Relaxed structures from a DFT study of O on C's site next to Ti on Si's site in SiC (P63mc); 4H polytype

They can include metastable forms, forms that only their symmetry keeps from distorting, and reference structures, such as a clean host or a free molecule. Many lattices were held, and may come from another functional. Learned potentials proposed many of the starting structures, and made any amorphous part.

A supercell with the defect (47 C, 1 O, 47 Si and 1 Ti atoms), relaxed in r2SCAN:
96
Lattice="9.2337 5.3311 0 -9.2337 5.3311 0 0 5.3311 10.0772" pbc="T T T"
Si 1.571 2.683 0.008
Si -6.133 5.335 0.006
Si -3.057 5.323 0.005
Si 0.015 5.353 0.01
Si -1.538 7.99 0.007
Si 1.542 8.02 0.007
Si 4.614 7.997 0.004
Si -1.443 2.768 0.119
Si -9.1 5.363 0.12
C 6.201 5.357 1.846
C 1.552 2.673 1.895
C -6.145 5.337 1.893
C -3.07 5.334 1.894
C 0.011 5.343 1.901
C 3.09 5.337 1.876
C -4.604 8.005 1.875
C -1.531 8 1.893
C 1.548 8.004 1.895
C 4.623 7.994 1.884
C -1.516 2.712 1.96
C 0.052 10.657 1.961
Si -4.616 4.436 2.507
Si 1.554 4.451 2.524
Si 4.664 4.471 2.472
Si -6.14 7.117 2.522
Si -3.074 7.116 2.514
Si 0.008 7.118 2.527
Si 3.086 7.105 2.515
Si 6.171 7.096 2.506
Si -1.541 9.79 2.51
Si 0.025 1.788 2.559
Si -1.529 4.474 2.558
Si 1.571 9.765 2.559
C 1.534 4.44 4.417
C -1.545 4.451 4.435
C -6.156 7.108 4.417
C -3.085 7.103 4.408
C 0 7.108 4.419
C 3.069 7.098 4.407
C 6.157 7.107 4.414
C -4.615 9.779 4.39
C -1.539 9.767 4.416
C 1.541 9.762 4.436
C 4.591 9.755 4.38
C 0.007 12.436 4.437
Si -3.118 5.314 4.997
Si -0.006 5.338 5.048
Si 3.077 5.325 5.03
Si -4.617 8.009 5.022
Si -1.543 7.99 5.038
Si 1.537 7.987 5.048
Si 4.607 7.985 5.02
Si 7.694 7.995 5.037
Si -3.079 10.659 5.033
Si -0.005 10.652 5.045
Si 3.071 10.657 5.031
Si -7.695 7.999 5.05
C 6.042 10.599 6.845
C -0.025 5.332 6.936
C -4.624 8.005 6.912
C -1.553 7.973 6.931
C 1.525 7.985 6.936
C 4.585 7.967 6.907
C -3.087 10.648 6.933
C -0.018 10.645 6.932
C -6.177 10.653 6.923
C 3.04 10.653 6.914
C -1.54 13.318 6.921
C 1.523 13.328 6.941
Si -1.668 6.146 7.454
Si 6.127 8.829 7.514
Si 3.065 8.879 7.55
Si 4.556 11.56 7.514
Si 1.519 6.214 7.563
Si -6.165 8.885 7.558
Si -3.074 8.865 7.561
Si -0.016 8.868 7.564
Si -4.633 11.531 7.553
Si -1.548 11.542 7.559
Si 1.513 11.549 7.557
Si -0.019 14.233 7.566
C 6.162 8.766 9.386
C 3.089 8.894 9.443
C 4.519 11.615 9.384
C 1.578 6.238 9.463
C -3.028 8.831 9.471
C -6.153 8.904 9.455
C 0.037 8.913 9.465
C -4.608 11.529 9.451
C -1.521 11.543 9.457
C 1.525 11.577 9.455
C -0.027 14.289 9.474
Ti 6.286 10.736 9.672
O -1.143 6.449 9.953
Si 3.075 10.674 10.066
Si -4.61 13.319 10.065

A supercell with the defect (47 C, 1 O, 47 Si and 1 Ti atoms), relaxed in HSE06:
96
Lattice="9.2337 5.3311 0 -9.2337 5.3311 0 0 5.3311 10.0772" pbc="T T T"
Si 1.571 2.684 0.007
Si -6.132 5.335 0.005
Si -3.057 5.323 0.004
Si 0.016 5.354 0.009
Si -1.537 7.991 0.006
Si 1.543 8.021 0.006
Si 4.614 7.997 0.002
Si -1.442 2.769 0.12
Si -9.098 5.364 0.121
C 6.202 5.357 1.848
C 1.552 2.673 1.896
C -6.146 5.337 1.892
C -3.07 5.334 1.893
C 0.012 5.344 1.9
C 3.09 5.336 1.875
C -4.605 8.006 1.875
C -1.531 8 1.892
C 1.548 8.004 1.895
C 4.623 7.993 1.883
C -1.516 2.712 1.962
C 0.052 10.657 1.963
Si -4.616 4.436 2.504
Si 1.554 4.452 2.524
Si 4.664 4.471 2.473
Si -6.14 7.118 2.521
Si -3.074 7.117 2.513
Si 0.008 7.118 2.527
Si 3.086 7.105 2.514
Si 6.171 7.097 2.508
Si -1.54 9.789 2.513
Si 0.025 1.788 2.56
Si -1.528 4.475 2.558
Si 1.572 9.764 2.56
C 1.533 4.44 4.418
C -1.545 4.451 4.434
C -6.157 7.108 4.416
C -3.085 7.103 4.406
C -0.001 7.108 4.419
C 3.069 7.097 4.407
C 6.156 7.107 4.415
C -4.616 9.779 4.39
C -1.539 9.766 4.418
C 1.541 9.762 4.437
C 4.589 9.754 4.376
C 0.007 12.436 4.438
Si -3.12 5.313 4.989
Si -0.007 5.338 5.05
Si 3.077 5.325 5.03
Si -4.617 8.009 5.022
Si -1.544 7.988 5.04
Si 1.537 7.987 5.047
Si 4.606 7.985 5.02
Si 7.694 7.996 5.037
Si -3.08 10.658 5.033
Si -0.005 10.651 5.045
Si 3.071 10.657 5.031
Si -7.696 7.999 5.051
C 6.039 10.597 6.833
C -0.029 5.333 6.939
C -4.625 8.004 6.912
C -1.555 7.968 6.933
C 1.525 7.985 6.937
C 4.585 7.967 6.907
C -3.088 10.647 6.934
C -0.019 10.645 6.933
C -6.178 10.652 6.923
C 3.04 10.653 6.913
C -1.54 13.318 6.922
C 1.523 13.328 6.942
Si -1.678 6.14 7.462
Si 6.127 8.833 7.511
Si 3.065 8.879 7.549
Si 4.559 11.559 7.511
Si 1.518 6.214 7.563
Si -6.166 8.884 7.557
Si -3.074 8.864 7.561
Si -0.017 8.867 7.563
Si -4.634 11.531 7.552
Si -1.549 11.542 7.559
Si 1.513 11.548 7.557
Si -0.02 14.234 7.567
C 6.162 8.777 9.387
C 3.089 8.894 9.443
C 4.528 11.61 9.385
C 1.579 6.239 9.462
C -3.028 8.832 9.471
C -6.152 8.903 9.455
C 0.038 8.914 9.464
C -4.607 11.53 9.45
C -1.521 11.544 9.456
C 1.527 11.577 9.454
C -0.026 14.29 9.475
Ti 6.291 10.739 9.687
O -1.143 6.449 9.959
Si 3.077 10.674 10.065
Si -4.61 13.321 10.064

A supercell with the defect (47 C, 1 O, 47 Si and 1 Ti atoms), relaxed in PBEsol:
96
Lattice="9.2337 5.3311 0 -9.2337 5.3311 0 0 5.3311 10.0772" pbc="T T T"
Si 1.57 2.682 0.008
Si -6.134 5.334 0.007
Si -3.058 5.323 0.005
Si 0.014 5.352 0.011
Si -1.536 7.987 0.011
Si 1.542 8.02 0.007
Si 4.613 7.999 0.008
Si -1.449 2.771 0.114
Si -9.1 5.357 0.114
C 6.199 5.356 1.82
C 1.551 2.673 1.896
C -6.147 5.338 1.894
C -3.071 5.333 1.895
C 0.011 5.342 1.902
C 3.089 5.336 1.877
C -4.605 8.004 1.877
C -1.531 7.998 1.896
C 1.547 8.003 1.896
C 4.622 7.995 1.887
C -1.518 2.709 1.958
C 0.049 10.658 1.959
Si -4.616 4.437 2.509
Si 1.553 4.45 2.525
Si 4.665 4.472 2.467
Si -6.14 7.117 2.523
Si -3.074 7.115 2.517
Si 0.008 7.117 2.53
Si 3.085 7.105 2.516
Si 6.17 7.094 2.5
Si -1.544 9.79 2.505
Si 0.024 1.788 2.557
Si -1.529 4.474 2.559
Si 1.571 9.765 2.56
C 1.534 4.44 4.418
C -1.544 4.451 4.438
C -6.156 7.109 4.418
C -3.084 7.102 4.411
C 0.001 7.109 4.421
C 3.07 7.098 4.408
C 6.157 7.106 4.41
C -4.614 9.779 4.386
C -1.54 9.768 4.411
C 1.542 9.763 4.438
C 4.592 9.756 4.383
C 0.007 12.436 4.436
Si -3.115 5.315 5.002
Si 3.078 5.325 5.029
Si -4.616 8.01 5.022
Si -1.542 7.991 5.039
Si 1.538 7.988 5.05
Si 4.609 7.986 5.021
Si 7.694 7.995 5.036
Si -3.079 10.659 5.032
Si -0.006 10.652 5.043
Si 3.073 10.658 5.033
Si -0.005 5.339 5.051
Si -7.695 7.999 5.051
C -0.022 5.334 6.94
C -4.623 8.006 6.913
C -1.551 7.976 6.932
C 1.527 7.986 6.938
C 4.587 7.969 6.909
C -3.088 10.649 6.932
C -0.019 10.646 6.931
C 6.047 10.601 6.856
C -6.176 10.652 6.922
C 3.043 10.654 6.917
C -1.54 13.318 6.922
C 1.523 13.328 6.942
Si -1.658 6.152 7.449
Si 6.129 8.831 7.52
Si 4.559 11.562 7.52
Si 1.522 6.215 7.563
Si -6.165 8.885 7.558
Si -3.074 8.867 7.562
Si -0.014 8.871 7.563
Si 3.068 8.88 7.551
Si -4.633 11.531 7.553
Si -1.549 11.542 7.56
Si 1.513 11.549 7.558
Si -0.02 14.233 7.568
C 6.163 8.767 9.394
C 3.089 8.894 9.444
C 4.52 11.615 9.392
C 1.579 6.238 9.461
C -3.031 8.833 9.47
C -6.153 8.903 9.456
C 0.039 8.913 9.463
C -4.609 11.528 9.451
C -1.521 11.542 9.457
C 1.525 11.576 9.455
C -0.027 14.286 9.474
Ti 6.278 10.732 9.663
O -1.156 6.441 9.923
Si 3.073 10.672 10.068
Si -4.613 13.318 10.067

A supercell with the defect (47 C, 1 O, 47 Si and 1 Ti atoms), relaxed in RPBE:
96
Lattice="9.2337 5.3311 0 -9.2337 5.3311 0 0 5.3311 10.0772" pbc="T T T"
Si 1.572 2.683 0.008
Si -6.132 5.335 0.007
Si -3.057 5.323 0.005
Si 0.016 5.354 0.011
Si -1.536 7.986 0.01
Si 1.542 8.02 0.007
Si 4.612 8.001 0.006
Si -1.446 2.776 0.114
Si -9.094 5.357 0.115
C 6.2 5.356 1.83
C 1.552 2.673 1.896
C -6.146 5.338 1.894
C -3.071 5.333 1.895
C 0.011 5.343 1.902
C 3.089 5.336 1.877
C -4.605 8.005 1.877
C -1.531 7.999 1.896
C 1.547 8.003 1.896
C 4.623 7.994 1.886
C -1.518 2.709 1.96
C 0.048 10.657 1.96
Si -4.616 4.436 2.508
Si 1.553 4.451 2.526
Si 4.665 4.472 2.469
Si -6.14 7.118 2.523
Si -3.074 7.116 2.517
Si 0.008 7.117 2.53
Si 3.085 7.105 2.516
Si 6.17 7.093 2.503
Si -1.544 9.789 2.507
Si 0.024 1.788 2.557
Si -1.529 4.475 2.559
Si 1.571 9.765 2.56
C 1.533 4.44 4.418
C -1.544 4.451 4.438
C -6.157 7.109 4.418
C -3.085 7.103 4.41
C 0 7.108 4.421
C 3.069 7.098 4.408
C 6.157 7.106 4.411
C -4.615 9.779 4.387
C -1.54 9.767 4.414
C 1.541 9.762 4.437
C 4.591 9.755 4.382
C 0.007 12.436 4.436
Si -3.116 5.315 5
Si 3.078 5.325 5.029
Si -4.617 8.01 5.022
Si -1.543 7.989 5.041
Si 1.538 7.987 5.049
Si 4.608 7.985 5.02
Si 7.694 7.995 5.036
Si -3.08 10.659 5.032
Si -0.006 10.652 5.044
Si 3.072 10.658 5.032
Si -0.006 5.339 5.052
Si -7.695 7.999 5.051
C -0.024 5.334 6.941
C -4.624 8.006 6.912
C -1.551 7.974 6.934
C 1.526 7.986 6.938
C 4.586 7.967 6.908
C -3.088 10.648 6.933
C -0.019 10.646 6.932
C 6.043 10.599 6.853
C -6.177 10.652 6.922
C 3.04 10.653 6.915
C -1.539 13.317 6.921
C 1.523 13.329 6.942
Si -1.663 6.149 7.453
Si 6.128 8.828 7.518
Si 4.556 11.563 7.518
Si 1.522 6.215 7.563
Si -6.165 8.885 7.558
Si -3.075 8.866 7.562
Si -0.014 8.87 7.564
Si 3.067 8.88 7.551
Si -4.633 11.531 7.553
Si -1.549 11.541 7.56
Si 1.513 11.549 7.558
Si -0.02 14.233 7.568
C 6.164 8.76 9.391
C 3.091 8.895 9.444
C 4.514 11.619 9.389
C 1.583 6.239 9.46
C -3.031 8.833 9.47
C -6.154 8.905 9.455
C 0.041 8.917 9.463
C -4.607 11.528 9.45
C -1.52 11.541 9.457
C 1.525 11.578 9.455
C -0.027 14.286 9.474
Ti 6.277 10.731 9.663
O -1.144 6.449 9.915
Si 3.072 10.674 10.068
Si -4.612 13.317 10.067
